Relaxed structures from a DFT study of these cases, among others:
- the reaction Sr(CH3)* + F* + CH4(g) → Sr(CH3)2* + HF(g) at a top Sr atom (originally bonded to 7 F) on SrF2(111)
- the reaction Sr(CH3)2* → Sr vacancy + Sr(CH3)2(g) at a top Sr atom (originally bonded to 7 F) on SrF2(111)
- the reaction Sr* + 2 F* → Sr vacancy + SrF2(g) at a top Sr atom (originally bonded to 7 F) on SrF2(111)
- the reaction Sr* + 2 F* + 2 CH4(g) → Sr vacancy + Sr(CH3)2(g) + 2 HF(g) at a top Sr atom (originally bonded to 7 F) on SrF2(111)
- the etch reaction SrF2(s) + 2 CH4(g) → Sr(CH3)2(g) + 2 HF(g) of bulk SrF2 (Fm-3m)
- the reaction Sr(CH3)* + F* + Al(CH3)3(g) → Sr(CH3)2* + AlF(CH3)2(g) at a top Sr atom (originally bonded to 7 F) on SrF2(111)
- the reaction Sr* + 2 F* + 2 Al(CH3)3(g) → Sr vacancy + Sr(CH3)2(g) + 2 AlF(CH3)2(g) at a top Sr atom (originally bonded to 7 F) on SrF2(111)
- a top Sr atom (originally bonded to 7 F) carrying 1 CH3 (the surface has 1 F fewer) on SrF2(111)

They can include metastable forms and reference structures, such as a clean host or a free molecule. Learned potentials proposed many of the starting structures, and made any amorphous part.

A slab (2 C, 52 F, 6 H and 27 Sr atoms), relaxed in r2SCAN+rVV10 with the first 18 atoms held:
87
Lattice="12.2258 0 0 6.1129 10.5879 0 0 0 27.5" pbc="T T F"
F 2.039 3.528 6.001
F 6.114 3.528 6.001
F 10.19 3.528 6
F 4.077 7.057 6.001
F 8.152 7.057 6.001
F 12.227 7.057 6.001
F 6.114 10.587 6.001
F 10.19 10.587 6
F 14.265 10.586 6.001
Sr 4.076 2.352 6.808
Sr 8.152 2.352 6.808
Sr 12.227 2.352 6.808
Sr 6.114 5.881 6.809
Sr 10.189 5.881 6.808
Sr 14.265 5.881 6.808
Sr 8.152 9.41 6.808
Sr 12.227 9.41 6.808
Sr 16.302 9.41 6.809
F 4.077 4.704 7.65
F 2.039 1.175 7.653
F 6.115 1.175 7.653
F 10.19 1.176 7.654
F 8.152 4.704 7.652
F 12.227 4.704 7.652
F 6.115 8.234 7.652
F 10.19 8.234 7.653
F 14.264 8.234 7.651
F 4.077 2.35 9.284
F 8.152 2.351 9.285
F 12.227 2.351 9.286
F 6.115 5.882 9.283
F 10.189 5.882 9.284
F 14.263 5.882 9.282
F 8.152 9.411 9.288
F 12.227 9.41 9.288
F 16.302 9.411 9.284
Sr 2.038 1.176 10.131
Sr 6.116 1.176 10.131
Sr 10.19 1.177 10.132
Sr 4.076 4.706 10.123
Sr 8.152 4.703 10.128
Sr 12.227 4.703 10.128
Sr 6.114 8.233 10.128
Sr 10.189 8.234 10.132
Sr 14.264 8.233 10.128
F 4.076 0.005 10.982
F 2.042 3.531 10.968
F 6.111 3.53 10.968
F 10.189 3.53 10.975
F 4.076 7.058 10.969
F 8.152 7.051 10.976
F 12.227 7.051 10.976
F 14.271 10.587 10.977
F 18.334 10.586 10.977
F 2.016 1.187 12.61
F 6.137 1.187 12.61
F 10.19 1.2 12.623
F 4.077 4.713 12.598
F 8.149 4.681 12.61
F 12.23 4.68 12.611
F 6.116 8.23 12.602
F 10.19 8.234 12.605
F 14.263 8.229 12.602
Sr 2.055 3.539 13.447
Sr 6.099 3.539 13.447
Sr 4.077 7.059 13.448
Sr 4.077 0.002 13.454
Sr 10.189 3.541 13.457
Sr 8.152 7.054 13.451
Sr 12.227 7.053 13.451
Sr 6.114 10.571 13.453
Sr 14.265 10.571 13.453
F 4.077 2.352 14.235
F 6.112 5.886 14.245
F 10.189 5.885 14.242
F 14.267 5.886 14.245
F 8.155 9.407 14.241
F 12.225 9.406 14.241
F 16.303 9.405 14.24
C 8.12 2.35 15.029
C 12.26 2.349 15.029
H 8.948 1.829 15.548
H 11.429 1.835 15.548
H 7.227 1.866 15.474
H 13.149 1.86 15.476
H 8.123 3.338 15.531
H 12.264 3.339 15.528

A slab (2 C, 52 F, 6 H and 27 Sr atoms), relaxed in r2SCAN+rVV10 with the first 18 atoms held:
87
Lattice="12.2258 0 0 6.1129 10.5879 0 0 0 27.5" pbc="T T F"
F 2.039 3.528 6.001
F 6.114 3.528 6.001
F 10.19 3.528 6
F 4.077 7.057 6.001
F 8.152 7.057 6.001
F 12.227 7.057 6.001
F 6.114 10.587 6.001
F 10.19 10.587 6
F 14.265 10.586 6.001
Sr 4.076 2.352 6.808
Sr 8.152 2.352 6.808
Sr 12.227 2.352 6.808
Sr 6.114 5.881 6.809
Sr 10.189 5.881 6.808
Sr 14.265 5.881 6.808
Sr 8.152 9.41 6.808
Sr 12.227 9.41 6.808
Sr 16.302 9.41 6.809
F 4.077 4.704 7.649
F 2.038 1.175 7.652
F 6.115 1.174 7.653
F 10.19 1.176 7.654
F 8.152 4.704 7.652
F 12.227 4.704 7.652
F 6.115 8.234 7.651
F 10.19 8.234 7.653
F 14.265 8.234 7.651
F 4.077 2.35 9.284
F 8.152 2.35 9.285
F 12.227 2.35 9.285
F 6.115 5.882 9.283
F 10.189 5.881 9.284
F 14.264 5.882 9.282
F 8.153 9.411 9.287
F 12.227 9.41 9.287
F 16.303 9.411 9.284
Sr 2.037 1.176 10.131
Sr 6.116 1.176 10.131
Sr 10.19 1.177 10.132
Sr 4.077 4.706 10.123
Sr 8.152 4.702 10.129
Sr 12.227 4.702 10.128
Sr 6.115 8.233 10.128
Sr 10.189 8.234 10.132
Sr 14.265 8.233 10.128
F 4.077 0.005 10.981
F 2.042 3.53 10.968
F 6.111 3.53 10.968
F 10.189 3.53 10.974
F 4.076 7.059 10.969
F 8.153 7.05 10.976
F 12.227 7.05 10.975
F 14.271 10.586 10.976
F 18.334 10.586 10.976
F 2.017 1.187 12.609
F 6.137 1.187 12.609
F 10.19 1.199 12.623
F 4.076 4.713 12.598
F 8.15 4.679 12.611
F 12.229 4.68 12.61
F 6.116 8.229 12.602
F 10.19 8.234 12.603
F 14.263 8.23 12.601
Sr 2.054 3.539 13.447
Sr 6.098 3.539 13.447
Sr 4.076 7.059 13.448
Sr 4.076 0.002 13.454
Sr 10.19 3.54 13.459
Sr 8.152 7.053 13.451
Sr 12.227 7.053 13.451
Sr 6.114 10.571 13.453
Sr 14.266 10.571 13.453
F 4.077 2.352 14.234
F 6.112 5.886 14.244
F 10.189 5.885 14.242
F 14.267 5.886 14.244
F 8.155 9.407 14.241
F 12.225 9.406 14.24
F 16.303 9.405 14.24
C 8.121 2.35 15.03
C 12.264 2.348 15.03
H 7.23 1.865 15.477
H 13.165 1.874 15.47
H 8.12 3.341 15.526
H 12.252 3.336 15.533
H 8.951 1.835 15.551
H 11.445 1.818 15.553

A molecule (2 C, 6 H and 1 Sr atoms), relaxed in r2SCAN+rVV10:
9
pbc="F F F"
Sr 0.953 0.273 0.958
C 1.5 0.068 -1.491
H 2.402 -0.516 -1.724
H 0.678 -0.419 -2.033
H 1.646 1.039 -1.988
C -1.479 -0.065 1.512
H -2.065 -0.205 0.593
H -1.684 -0.95 2.132
H -1.95 0.775 2.042
